Relaxed point defects in Ag2CNSClO4 (C2/c)

Each is one defect in a periodic cell, named by the atoms that it adds and removes. Nearby atoms may have rearranged, and its site needn't be the most stable one. Unless it was free, the lattice is the bulk crystal's, which may come from another functional.

Pd in place of one Ag atom (Ag23C12Cl12N12O48PdS12, atomic moments summing to 0.9 μB), loosely relaxed in r2SCAN:
120
Lattice="-7.6047 7.1507 0.0504 -7.6047 -7.1507 0.0504 -6.2969 0 17.0568" pbc="T T T"
Ag -11.427 -3.549 0.077
Ag -3.77 -1.321 0.052
N -9.225 -3.55 0.207
N -1.582 -1.244 0.154
N -13.911 1.186 0.154
Ag -11.658 1.174 0.299
N -9.401 1.162 0.273
C -8.483 -3.583 1.123
C -8.44 5.937 1.119
C -8.618 1.134 1.156
O -11.694 -1.112 1.509
O -4.255 1.431 1.453
O -11.749 3.598 1.519
Ag -6.407 -1.289 2.206
Ag -6.408 3.456 2.196
Pd -14.256 1.186 2.25
S -7.428 -3.633 2.391
S -7.521 1.112 2.382
S -7.379 5.967 2.376
O -4.001 -0.559 2.691
Cl -3.809 0.893 2.716
Cl -11.289 -1.544 2.826
Cl -11.2 3.287 2.825
O -11.473 -2.991 2.903
O -2.404 1.168 2.925
O -9.854 3.809 2.923
O -9.89 -1.249 3.042
O -11.166 1.849 2.993
O -12.094 -0.902 3.833
O -4.604 1.458 3.785
O -12.033 3.881 3.846
Ag -9.148 -3.808 4.245
Ag -9.12 5.834 4.258
Ag -9.072 0.91 4.359
O -13.87 1.442 4.558
O -6.223 3.849 4.71
O -6.182 -0.897 4.769
O -8.381 -5.938 5.573
O -8.354 -1.225 5.665
O -14.413 -0.554 5.745
Cl -14.578 0.895 5.715
O -8.39 3.638 5.662
O -6.754 -2.954 5.809
Cl -6.946 -1.506 5.835
O -6.859 1.839 5.809
Cl -6.995 3.297 5.804
S -10.832 -3.673 6.144
S -10.826 5.901 6.141
S -10.806 1.097 6.201
Ag -4.382 1.063 6.344
Ag -11.936 -1.331 6.386
Ag -11.895 3.448 6.392
O -14.005 1.458 6.915
O -14.076 -3.347 7.106
O -6.484 -1.002 7.11
C -9.826 -3.641 7.443
C -9.816 5.943 7.436
C -9.832 1.132 7.52
N -9.118 -3.619 8.387
N -16.711 -1.188 8.429
N -9.13 1.161 8.47
Ag -14.532 -1.207 8.566
Ag -6.939 1.191 8.557
Ag -14.54 3.575 8.589
N -12.354 -1.171 8.741
N -4.752 1.222 8.701
N -12.356 3.582 8.753
C -11.654 -5.911 9.699
C -11.652 -1.152 9.69
C -11.649 3.627 9.697
O -7.36 -1.37 9.996
O -14.98 0.998 10.007
O -7.349 3.416 9.959
Ag -9.529 -3.446 10.751
Ag -17.112 -1.049 10.797
Ag -9.521 1.34 10.802
S -10.647 -5.879 10.997
S -10.651 -1.122 10.993
S -10.643 3.683 10.996
Cl -14.512 -3.28 11.307
Cl -6.906 -0.898 11.283
O -7.058 0.555 11.328
Cl -14.525 1.484 11.292
O -14.702 2.936 11.322
O -14.664 -1.827 11.364
O -13.123 -3.608 11.51
O -13.123 1.186 11.471
O -13.116 5.93 11.524
O -15.324 -3.889 12.337
O -7.707 -1.5 12.326
O -15.309 0.879 12.344
Ag -12.356 -0.949 12.834
Ag -12.346 3.77 12.847
Ag -12.313 -5.758 12.894
O -9.366 -3.902 13.325
O -9.345 0.889 13.312
O -16.97 -1.464 13.4
O -11.578 -3.586 14.128
O -11.551 1.225 14.125
O -11.575 5.96 14.179
O -10 -1.846 14.319
O -9.947 2.942 14.341
Cl -10.18 -3.295 14.354
Cl -17.784 -0.876 14.44
O -17.625 0.579 14.421
Cl -10.15 1.492 14.355
S -14.04 -5.87 14.734
S -14.03 -1.074 14.703
S -14.05 3.626 14.685
Ag -7.565 -1.067 14.849
Ag -15.143 -3.405 14.885
Ag -15.232 1.333 14.994
O -9.735 0.981 15.637
O -17.345 -1.36 15.726
O -17.372 3.369 15.7
C -12.985 -1.157 15.972
C -13.033 3.605 15.976
C -13.18 -5.924 16.126
N -12.251 -1.22 16.892
N -12.317 3.598 16.914

Pd in place of one Ag atom (Ag23C12Cl12N12O48PdS12, charge +3), loosely relaxed in r2SCAN:
120
Lattice="-7.6047 7.1507 0.0504 -7.6047 -7.1507 0.0504 -6.2969 0 17.0568" pbc="T T T"
N -1.633 -1.24 0.038
N -9.067 1.125 0.102
N -6.811 -5.568 0.173
N -9.379 -3.423 0.236
Ag -3.956 3.59 0.191
O -12.169 -0.003 0.766
C -8.547 5.857 1.047
C -8.411 1.056 1.086
C -8.65 -3.517 1.155
O -4.275 1.349 1.485
O -11.724 3.352 1.534
O -12.657 0.261 1.945
Ag -5.894 -1.706 2.234
Pd -14.158 1.513 2.183
Ag -6.609 3.383 2.256
S -7.434 0.95 2.396
S -7.584 5.81 2.369
S -7.657 -3.643 2.47
O -11.351 -2.949 2.816
O -3.745 -0.55 2.782
Cl -3.733 0.924 2.76
Cl -11.31 2.983 2.938
O -9.971 -5.788 2.953
Cl -11.029 -1.521 3.11
O -9.87 3.315 3.094
O -9.6 -1.532 3.621
O -4.545 1.424 3.839
O -12.084 3.921 3.817
O -11.897 -1.067 4.216
Ag -9.273 5.461 4.158
O -13.724 1.465 4.257
Ag -9.291 -3.747 4.419
Ag -8.921 0.895 4.402
O -6.371 -0.966 4.719
O -6.182 3.793 4.673
O -8.288 -5.817 5.22
O -14.445 -0.513 5.423
Cl -14.52 0.921 5.415
O -8.335 3.628 5.662
O -7.078 -2.953 5.813
Cl -6.934 3.297 5.804
Cl -6.997 -1.495 5.912
O -6.815 1.834 5.864
O -8.325 -0.952 6.066
S -10.748 5.926 6.129
S -10.718 1.21 6.182
S -10.863 -3.804 6.367
Ag -11.849 3.536 6.388
Ag -11.821 -1.304 6.51
Ag -4.413 0.978 6.466
O -13.919 1.466 6.592
O -14.005 -3.297 7.073
O -6.196 -1.162 7.075
C -9.717 5.969 7.407
C -9.775 1.266 7.521
C -9.796 -3.753 7.605
N -16.603 -1.143 8.393
N -9.041 -3.692 8.515
N -9.106 1.265 8.494
Ag -14.442 -1.186 8.581
Ag -6.937 1.148 8.612
Ag -14.48 3.583 8.593
N -12.27 -1.141 8.705
N -12.316 3.572 8.7
N -4.77 1.153 8.79
C -11.579 -1.133 9.665
C -11.62 3.65 9.652
C -11.646 -5.948 9.769
O -14.827 -3.713 10.038
O -7.3 -1.356 10.043
O -14.89 1.008 10.065
Ag -17.056 -1.02 10.745
Ag -9.521 -3.462 10.79
Ag -9.52 1.395 10.802
S -10.618 -5.884 11.048
S -10.614 -1.112 10.987
S -10.627 3.739 10.954
Cl -6.919 -0.87 11.346
Cl -14.423 1.515 11.336
O -14.568 2.971 11.341
Cl -14.504 -3.24 11.362
O -14.65 -1.78 11.388
O -7.115 0.577 11.394
O -13.026 1.189 11.534
O -5.52 -1.145 11.609
O -13.137 -3.564 11.708
O -15.417 -3.825 12.325
O -7.746 -1.5 12.36
O -15.221 0.95 12.406
Ag -12.362 -0.965 12.809
Ag -12.304 3.903 12.838
Ag -12.303 -5.784 12.922
O -9.373 -3.88 13.324
O -9.513 0.907 13.335
O -17.006 -1.304 13.387
O -11.512 -3.733 14.341
O -10.109 -1.824 14.253
O -19.191 -1.153 14.294
O -11.68 1.109 14.273
O -10.205 2.962 14.308
Cl -10.149 -3.272 14.372
Cl -10.295 1.5 14.396
Cl -17.791 -0.863 14.515
S -14.173 -5.754 14.637
S -13.994 -1.232 14.725
O -17.64 0.595 14.661
S -14.007 3.666 14.684
Ag -7.601 -0.968 14.798
Ag -15.401 -3.387 14.877
Ag -14.814 1.239 14.872
O -17.314 -1.498 15.718
O -9.765 1.094 15.681
O -17.15 3.546 15.723
C -13.004 -1.302 16.035
C -13.067 3.658 16.028
C -13.528 -5.665 16.139
Ag -17.604 1.655 16.881
N -12.298 -1.335 16.98
N -12.416 3.663 17.014
Ag -10.121 -1.118 17.051

Pd in place of one Ag atom (Ag23C12Cl12N12O48PdS12, charge +2, atomic moments summing to 0.8 μB), relaxed in r2SCAN:
120
Lattice="-7.6047 7.1507 0.0504 -7.6047 -7.1507 0.0504 -6.2969 0 17.0568" pbc="T T T"
Ag -3.799 -1.142 0.122
Ag -3.839 3.555 0.11
N -8.773 0.964 0.329
N -9.193 5.73 0.274
N -9.276 -3.334 0.354
N -7.424 -5.947 0.506
O -12.282 0.711 1.132
C -8.503 -3.432 1.234
C -8.46 5.838 1.19
C -8.112 0.91 1.302
O -11.444 3.579 1.425
O -4.08 1.333 1.511
Ag -5.837 -1.508 2.291
Ag -6.159 3.236 2.349
S -7.428 -3.593 2.486
Pd -14.741 1.202 2.479
S -7.435 5.975 2.48
S -7.166 0.837 2.635
Cl -3.568 0.957 2.816
Cl -11.217 3.036 2.803
O -11.517 -2.913 2.879
Cl -11.354 -1.412 2.851
O -3.55 -0.509 2.885
O -9.832 -5.698 3.039
O -9.769 3.243 3.136
O -9.919 -1.181 3.185
O -12.01 3.902 3.722
O -4.427 1.474 3.852
O -12.174 -0.847 3.952
Ag -9.29 -3.415 4.291
Ag -9.244 5.357 4.255
Ag -8.946 0.924 4.401
O -14.093 1.39 4.431
O -6.227 3.833 4.797
O -5.998 -0.905 4.917
O -8.236 -1.306 5.603
O -8.509 -5.81 5.664
O -14.717 -0.569 5.664
Cl -14.766 0.873 5.681
O -8.355 3.538 5.803
O -6.612 -2.996 5.852
Cl -6.837 -1.554 5.898
O -6.757 1.803 5.915
Cl -6.942 3.256 5.917
S -10.746 1.143 6.133
S -10.861 -3.701 6.256
Ag -11.897 -1.307 6.287
S -10.782 5.878 6.25
Ag -11.818 3.46 6.403
Ag -4.309 1.03 6.476
O -13.984 1.382 6.766
O -14.023 -3.364 7.202
O -6.515 -1.071 7.221
C -9.835 -3.634 7.528
C -9.793 1.162 7.469
C -9.782 5.9 7.548
N -9.119 1.157 8.438
N -9.101 -3.585 8.454
N -16.68 -1.224 8.544
N -12.329 -1.097 8.533
Ag -14.507 -1.214 8.599
Ag -6.943 1.117 8.643
Ag -14.527 3.574 8.594
N -4.768 1.136 8.806
N -12.354 3.558 8.768
C -11.638 -1.101 9.494
C -11.652 3.613 9.715
C -11.675 -5.972 9.808
O -14.931 1.075 9.915
O -7.29 3.325 10.008
O -7.343 -1.376 10.108
Ag -9.617 -3.472 10.72
S -10.717 -1.106 10.843
Ag -9.579 1.331 10.75
Ag -17.082 -1.047 10.864
S -10.639 3.675 11.008
S -10.679 -5.902 11.11
Cl -14.504 1.504 11.228
O -14.536 -1.874 11.334
O -14.695 2.941 11.349
Cl -14.472 -3.349 11.354
Cl -6.988 -0.893 11.418
O -13.101 1.198 11.428
O -7.198 0.551 11.469
O -13.112 -3.74 11.635
O -5.589 -1.153 11.7
O -15.297 0.825 12.237
O -15.36 -3.849 12.375
O -7.822 -1.54 12.414
Ag -12.544 -0.916 12.655
Ag -12.26 3.912 12.914
Ag -12.366 -5.929 13.062
O -9.495 -3.842 13.289
O -9.535 0.901 13.3
O -16.934 -1.541 13.398
O -10.553 -1.788 13.826
Cl -10.363 -3.164 14.212
O -19.085 -0.987 14.235
O -11.714 1.114 14.201
O -11.617 -3.846 14.354
O -17.312 0.561 14.429
Cl -10.318 1.43 14.387
O -10.17 2.891 14.43
Cl -17.652 -0.853 14.455
S -14.019 -1.255 14.711
Ag -14.809 1.194 14.679
S -13.973 3.617 14.744
S -14.281 -5.881 14.813
Ag -7.589 -1.141 14.896
Ag -15.355 -3.459 14.95
O -9.692 -3.098 15.533
O -9.838 0.897 15.646
O -17.289 -1.429 15.724
C -12.99 -1.26 15.992
C -13.015 3.583 16.083
C -13.891 -5.922 16.406
Ag -16.426 2.399 16.701
N -12.268 -1.276 16.923
O -18.481 0.947 16.984
N -12.34 3.577 17.051

Pd in place of one Ag atom (Ag23C12Cl12N12O48PdS12, charge -3), loosely relaxed in r2SCAN:
120
Lattice="-7.6047 7.1507 0.0504 -7.6047 -7.1507 0.0504 -6.2969 0 17.0568" pbc="T T T"
Pd -11.651 0.891 0.17
N -9.299 -3.712 0.333
N -1.738 -0.909 0.328
Ag -6.879 2.586 0.918
N -9.887 0.573 0.957
C -8.5 -3.774 1.194
C -8.529 6.168 1.229
C -8.894 0.568 1.585
O -4.176 1.347 1.56
O -11.687 -1.636 1.691
O -11.601 3.759 1.821
Ag -13.544 0.923 2.09
Ag -6.294 -1.552 2.155
S -7.372 -3.873 2.387
S -7.375 6.003 2.375
S -7.524 0.757 2.488
O -3.972 -0.652 2.802
Cl -3.855 0.803 2.848
Cl -11.341 -1.878 3.06
Cl -11.22 3.304 3.13
O -2.492 1.128 3.222
O -11.384 1.87 3.246
O -9.956 -1.509 3.331
O -11.511 -3.274 3.375
O -9.831 3.625 3.398
O -4.773 1.314 3.845
O -12.202 -1.073 3.928
O -12.081 3.95 4.114
Ag -8.977 -3.873 4.291
Ag -8.956 5.863 4.295
Ag -8.988 0.907 4.488
O -6.705 3.795 4.643
O -6.326 -1.004 4.777
O -13.795 1.484 4.794
O -14.379 -0.506 5.939
Cl -14.486 0.954 5.933
O -15.888 1.306 5.885
Cl -7.065 3.344 5.946
O -6.835 -2.945 6.029
Cl -6.932 -1.487 5.985
O -8.325 -1.112 6.038
O -6.894 1.88 6.023
S -10.705 6.003 6.108
S -10.692 -3.643 6.162
S -10.771 1.147 6.214
O -8.439 3.661 6.239
Ag -11.861 -1.327 6.348
Ag -4.31 1.163 6.279
Ag -11.8 3.546 6.515
O -13.812 -3.211 7.003
O -6.231 -0.943 7.126
O -13.894 1.459 7.151
C -9.799 -3.623 7.535
C -9.807 6.067 7.476
C -9.86 1.138 7.576
N -9.142 -3.603 8.515
N -16.769 -1.058 8.517
N -9.19 1.134 8.548
Ag -14.552 -1.123 8.562
N -12.329 -1.109 8.645
Ag -6.942 1.184 8.555
N -4.703 1.271 8.605
Ag -14.503 3.529 8.656
N -12.272 3.683 8.78
C -11.61 -5.859 9.609
C -11.676 -1.101 9.63
O -7.357 -1.344 9.775
O -14.901 1.135 9.844
O -7.538 3.482 9.755
C -11.621 3.708 9.768
Ag -9.534 -3.335 10.833
Ag -17.134 -1 10.849
Ag -9.625 1.401 10.83
S -10.661 -5.814 10.939
S -10.79 -1.072 11.001
O -13.135 -3.703 11.061
Cl -14.513 -3.294 11.06
Cl -6.934 -0.912 11.096
S -10.717 3.744 11.13
O -14.581 -1.835 11.182
O -7.076 0.55 11.151
Cl -14.483 1.537 11.186
O -5.549 -1.243 11.313
O -13.071 1.257 11.347
O -14.704 2.971 11.31
O -7.771 -1.513 12.094
O -15.224 -3.892 12.158
O -15.248 0.825 12.164
Ag -12.512 -5.757 12.689
Ag -12.642 -0.81 12.832
O -16.803 -1.394 13.227
O -9.229 0.721 13.156
Ag -12.136 4.097 13.244
O -9.633 -3.771 13.283
O -11.937 -3.521 13.778
O -18.922 -0.537 13.847
O -11.431 1.183 13.891
O -10.456 -1.701 14.079
O -9.743 2.821 14.086
Cl -10.586 -3.144 14.167
Cl -10.036 1.396 14.163
Cl -17.525 -0.632 14.253
O -16.978 0.682 14.373
S -14.203 -5.86 14.586
S -14.155 -1.126 14.824
Ag -15.167 -3.435 14.926
Ag -7.259 -1.089 14.896
S -14.477 3.675 14.994
C -12.715 3.77 15.292
O -10.348 -3.555 15.53
O -17.42 -1.361 15.488
O -9.684 0.904 15.468
C -13.005 -5.851 15.717
C -13.037 -1.245 16.003
N -12.135 3.484 16.364
N -19.727 1.294 16.54
Ag -15.834 2.609 16.63
Ag -10.072 3.539 16.833
N -12.252 -1.302 16.886
Ag -10.097 -1.225 16.977

B in place of one C atom (Ag24BC11Cl12N12O48S12, charge -1), loosely relaxed in r2SCAN:
120
Lattice="-7.6047 7.1507 0.0504 -7.6047 -7.1507 0.0504 -6.2969 0 17.0568" pbc="T T T"
N -1.621 -1.283 0.228
N -9.238 -3.523 0.273
N -9.27 1.179 0.261
C -8.521 -3.551 1.211
C -8.528 1.144 1.177
C -8.513 5.839 1.219
O -11.756 -1.161 1.546
O -4.212 1.394 1.472
O -11.797 3.723 1.624
Ag -13.935 1.003 2.118
Ag -6.38 -1.341 2.217
Ag -6.355 3.434 2.217
S -7.479 1.097 2.442
S -7.496 -3.617 2.49
S -7.495 5.814 2.506
O -3.982 -0.569 2.756
Cl -3.786 0.882 2.751
Cl -11.353 -1.559 2.866
Cl -11.319 3.274 2.904
O -11.505 -3.007 2.982
O -2.387 1.157 2.973
O -11.418 1.828 2.99
O -9.964 -1.224 3.091
O -9.931 3.651 3.077
O -4.592 1.47 3.799
O -12.182 -0.91 3.855
O -12.128 3.877 3.947
Ag -9.169 -3.8 4.327
Ag -9.152 0.962 4.309
Ag -9.193 5.767 4.347
O -13.864 1.447 4.748
O -6.21 -0.893 4.826
O -6.222 3.866 4.809
O -8.413 -5.944 5.671
O -8.39 -1.156 5.716
O -8.395 3.581 5.72
O -6.848 -2.939 5.844
O -6.829 1.819 5.846
Cl -6.994 -1.485 5.884
O -14.458 -0.566 5.867
Cl -14.613 0.89 5.85
Cl -6.994 3.273 5.875
S -10.861 -3.671 6.184
S -10.847 1.087 6.178
S -10.872 5.887 6.195
Ag -4.381 1.06 6.344
Ag -11.982 -1.336 6.383
Ag -11.982 3.413 6.405
O -14.095 1.416 7.098
O -14.113 -3.391 7.198
O -6.514 -1.013 7.163
C -9.873 -3.648 7.496
C -9.865 1.123 7.494
C -9.862 5.95 7.487
N -9.17 -3.632 8.443
N -9.165 1.153 8.443
N -16.756 -1.171 8.48
Ag -14.555 -1.173 8.583
Ag -6.953 1.199 8.568
Ag -14.57 3.553 8.601
N -12.357 -1.152 8.731
N -4.744 1.226 8.704
N -12.367 3.585 8.725
C -11.649 -5.899 9.705
C -11.662 -1.135 9.685
C -11.667 3.621 9.675
O -7.411 -1.421 9.928
O -7.362 3.444 9.884
O -14.981 1.035 10.013
Ag -9.532 -3.43 10.791
Ag -17.126 -1.025 10.826
Ag -9.559 1.349 10.797
S -10.664 -5.861 11.02
S -10.676 -1.103 10.997
S -10.67 3.68 10.976
Cl -14.527 -3.264 11.24
Cl -6.943 -0.91 11.199
O -7.128 0.54 11.202
O -14.681 -1.808 11.301
Cl -14.481 1.496 11.291
O -14.62 2.949 11.344
O -13.135 -3.583 11.435
O -5.538 -1.202 11.37
O -13.086 1.155 11.436
O -15.337 -3.877 12.258
O -7.713 -1.499 12.267
O -15.254 0.899 12.354
Ag -12.358 3.826 12.844
Ag -12.344 -5.771 12.857
Ag -12.383 -0.99 12.854
O -9.294 -3.85 13.29
O -16.894 -1.547 13.299
O -9.433 0.923 13.293
O -11.499 -3.481 14.083
O -19.091 -1.217 14.133
O -9.897 -1.756 14.232
O -17.51 0.532 14.242
O -11.62 1.176 14.171
Cl -10.102 -3.199 14.303
Cl -17.693 -0.912 14.326
O -10.077 2.961 14.318
Cl -10.221 1.509 14.352
S -14.031 -5.871 14.642
S -14.055 -1.126 14.728
S -14.043 3.685 14.711
Ag -7.462 -0.982 14.926
Ag -14.987 -3.548 14.958
Ag -15.21 1.362 14.953
O -9.678 -3.655 15.602
O -17.249 -1.365 15.62
O -9.757 1.03 15.632
B -12.936 -5.903 16.016
C -12.994 -1.156 15.983
C -13.011 3.635 15.988
N -12.254 -1.17 16.902
N -12.284 3.594 16.917
Ag -17.702 -3.503 17.086
Ag -10.082 -1.258 17.073
N -19.779 1.234 17.087
Ag -17.69 1.204 17.119

B in place of one C atom (Ag24BC11Cl12N12O48S12, charge +1), loosely relaxed in r2SCAN:
120
Lattice="-7.6047 7.1507 0.0504 -7.6047 -7.1507 0.0504 -6.2969 0 17.0568" pbc="T T T"
Ag -3.813 -1.26 0.024
Ag -11.455 -3.527 0.078
N -1.601 -1.264 0.092
N -9.25 -3.533 0.215
N -13.57 1.202 0.233
N -9.3 1.165 0.236
C -8.501 5.919 1.091
C -8.534 -3.559 1.153
C -8.57 1.128 1.163
O -4.261 1.401 1.426
O -4.196 -3.41 1.477
O -11.711 -1.053 1.496
Ag -6.332 -1.303 2.225
Ag -6.326 3.378 2.228
Ag -14.101 1.129 2.292
S -7.535 1.081 2.434
S -7.512 5.94 2.395
S -7.529 -3.598 2.451
O -3.865 -0.541 2.711
Cl -3.758 0.922 2.694
Cl -11.338 -1.51 2.811
Cl -11.28 3.306 2.805
O -9.975 -5.868 2.914
O -11.514 -2.965 2.87
O -11.338 1.854 2.862
O -9.896 3.717 2.952
O -9.945 -1.215 3.079
O -12.176 -0.886 3.809
O -4.548 1.469 3.773
O -12.079 3.874 3.868
Ag -9.238 -3.694 4.306
Ag -9.171 0.964 4.346
Ag -9.201 5.722 4.276
O -13.863 1.435 4.587
O -6.237 3.86 4.705
O -6.176 -0.887 4.769
O -8.422 -5.902 5.493
O -8.37 -1.206 5.61
O -8.412 3.614 5.613
O -14.526 -0.562 5.696
Cl -14.638 0.891 5.7
O -6.787 -2.948 5.774
Cl -6.968 -1.499 5.815
O -6.861 1.844 5.793
Cl -7.012 3.299 5.792
S -10.903 -3.659 6.194
S -10.872 1.102 6.197
S -10.866 5.91 6.176
Ag -12.009 -1.31 6.403
Ag -4.418 1.067 6.369
Ag -11.952 3.455 6.428
O -14.099 1.404 6.931
O -14.132 -3.333 7.099
O -6.528 -1.006 7.1
C -9.862 -3.618 7.463
C -9.865 1.133 7.493
C -9.839 5.948 7.456
N -9.125 -3.588 8.383
N -16.72 -1.183 8.438
N -9.15 1.154 8.432
Ag -6.953 -3.571 8.554
Ag -14.544 -1.185 8.596
Ag -6.968 1.182 8.579
N -4.789 1.215 8.741
N -12.371 -1.164 8.764
N -12.387 3.583 8.776
C -11.672 -5.905 9.724
C -11.658 -1.149 9.704
C -11.667 3.623 9.71
O -14.959 1.016 10.028
O -7.344 3.39 9.995
O -7.343 -1.36 10.079
Ag -9.513 -3.427 10.759
Ag -17.104 -1.046 10.797
Ag -9.528 1.329 10.786
S -10.64 -5.863 11.001
S -10.648 -1.118 10.998
S -10.638 3.673 10.988
Cl -14.527 -3.293 11.346
Cl -14.535 1.499 11.323
O -14.635 -1.834 11.372
Cl -6.884 -0.869 11.357
O -7.029 0.586 11.383
O -14.719 2.949 11.371
O -13.136 1.208 11.547
O -13.151 -3.658 11.605
O -13.096 5.961 11.617
O -15.386 -3.855 12.365
O -7.693 -1.45 12.412
O -15.339 0.881 12.356
Ag -12.349 -0.954 12.844
Ag -12.32 -5.756 12.904
Ag -12.317 3.726 12.862
O -9.347 -3.895 13.347
O -9.391 0.894 13.312
O -16.99 -1.434 13.363
O -11.557 -3.654 14.157
O -11.556 1.157 14.229
O -11.564 5.891 14.215
Cl -10.168 -3.309 14.379
O -10.04 -1.857 14.353
Cl -10.152 1.463 14.401
O -9.993 2.919 14.396
Cl -17.78 -0.911 14.45
O -17.678 0.56 14.464
S -14.041 -1.156 14.697
S -14.04 3.622 14.699
S -13.998 -5.879 14.753
Ag -15.069 -3.549 14.924
Ag -7.456 -1.013 14.873
Ag -15.139 1.282 14.909
O -17.287 -1.41 15.711
O -9.669 0.948 15.661
O -17.34 3.365 15.729
C -13.028 -1.181 15.991
C -13.048 3.61 16.008
B -13.02 -5.922 16.182
N -12.309 -1.199 16.926
N -12.348 3.614 16.958
Ag -17.767 1.226 17.106

B in place of one C atom (Ag24BC11Cl12N12O48S12, atomic moments summing to 0.8 μB), loosely relaxed in r2SCAN:
120
Lattice="-7.6047 7.1507 0.0504 -7.6047 -7.1507 0.0504 -6.2969 0 17.0568" pbc="T T T"
N -9.239 -3.531 0.244
N -1.614 -1.266 0.152
N -13.551 1.185 0.187
N -9.309 1.185 0.24
C -8.503 5.874 1.141
C -8.522 -3.558 1.181
C -8.57 1.148 1.159
O -11.717 -1.111 1.514
O -4.216 1.401 1.458
O -11.777 3.721 1.563
Ag -6.376 -1.311 2.226
Ag -14.016 1.067 2.25
Ag -6.334 3.415 2.221
S -7.516 1.104 2.418
S -7.486 5.86 2.43
S -7.503 -3.609 2.469
O -3.971 -0.567 2.736
Cl -3.782 0.886 2.735
Cl -11.333 -1.537 2.833
O -11.506 -2.986 2.927
O -2.381 1.164 2.949
O -11.382 1.832 2.925
Cl -11.295 3.283 2.851
O -9.911 3.672 3.024
O -9.942 -1.229 3.082
O -12.165 -0.893 3.823
O -4.582 1.47 3.789
O -12.111 3.872 3.891
Ag -9.198 -3.771 4.311
Ag -9.14 0.956 4.33
Ag -9.181 5.752 4.307
O -13.85 1.433 4.635
O -6.201 -0.884 4.806
O -6.223 3.864 4.76
O -8.4 -5.938 5.569
O -8.383 -1.167 5.69
O -8.399 3.612 5.677
O -6.83 -2.941 5.813
O -14.455 -0.568 5.772
Cl -14.606 0.883 5.754
O -6.849 1.834 5.821
Cl -7 3.289 5.836
Cl -6.985 -1.489 5.86
S -10.872 -3.668 6.186
S -10.844 1.101 6.181
S -10.863 5.898 6.181
Ag -11.968 -1.32 6.393
Ag -4.402 1.061 6.359
Ag -11.958 3.44 6.412
O -14.069 1.424 6.98
O -6.513 -1.018 7.143
O -14.112 -3.365 7.151
C -9.858 -3.639 7.478
C -9.854 1.134 7.493
C -9.844 5.948 7.469
N -9.141 -3.619 8.416
N -9.152 1.161 8.441
N -16.733 -1.175 8.458
Ag -6.954 -3.577 8.551
Ag -14.549 -1.187 8.59
Ag -6.954 1.194 8.57
N -12.366 -1.163 8.748
N -4.76 1.22 8.726
N -12.374 3.582 8.748
C -11.659 -5.906 9.721
C -11.661 -1.15 9.695
C -11.664 3.624 9.69
O -7.353 3.424 9.943
O -7.383 -1.388 10.005
O -14.978 1.037 10.009
Ag -9.52 -3.442 10.77
Ag -17.115 -1.04 10.811
Ag -9.547 1.335 10.79
S -10.654 -5.867 11.023
S -10.661 -1.121 10.998
S -10.652 3.678 10.983
Cl -14.526 -3.286 11.3
Cl -6.916 -0.887 11.278
O -7.084 0.566 11.293
Cl -14.496 1.493 11.295
O -14.646 -1.828 11.355
O -14.644 2.945 11.356
O -13.143 -3.641 11.52
O -5.515 -1.192 11.457
O -13.1 1.159 11.455
O -15.361 -3.875 12.318
O -7.7 -1.476 12.341
O -15.28 0.883 12.346
Ag -12.37 -0.976 12.842
Ag -12.339 3.802 12.846
Ag -12.347 -5.754 12.891
O -9.307 -3.877 13.317
O -16.928 -1.477 13.35
O -9.397 0.897 13.303
O -11.525 -3.558 14.1
O -19.134 -1.177 14.172
O -11.583 1.17 14.187
Cl -10.129 -3.268 14.338
O -9.942 -1.821 14.312
O -10.022 2.94 14.338
Cl -17.737 -0.881 14.388
O -17.557 0.574 14.363
Cl -10.183 1.487 14.364
S -14.008 -5.866 14.737
S -14.048 -1.132 14.712
S -14.034 3.661 14.7
Ag -15.066 -3.517 14.932
Ag -7.482 -1.001 14.878
Ag -15.13 1.323 14.918
O -9.712 1 15.64
O -17.302 -1.367 15.674
O -17.325 3.397 15.688
C -13.008 -1.167 15.984
C -13.018 3.625 15.99
B -12.999 -5.929 16.143
N -12.278 -1.19 16.91
N -12.301 3.601 16.927
Ag -17.718 -3.524 17.106
Ag -10.097 -1.239 17.073
Ag -17.764 1.234 17.108
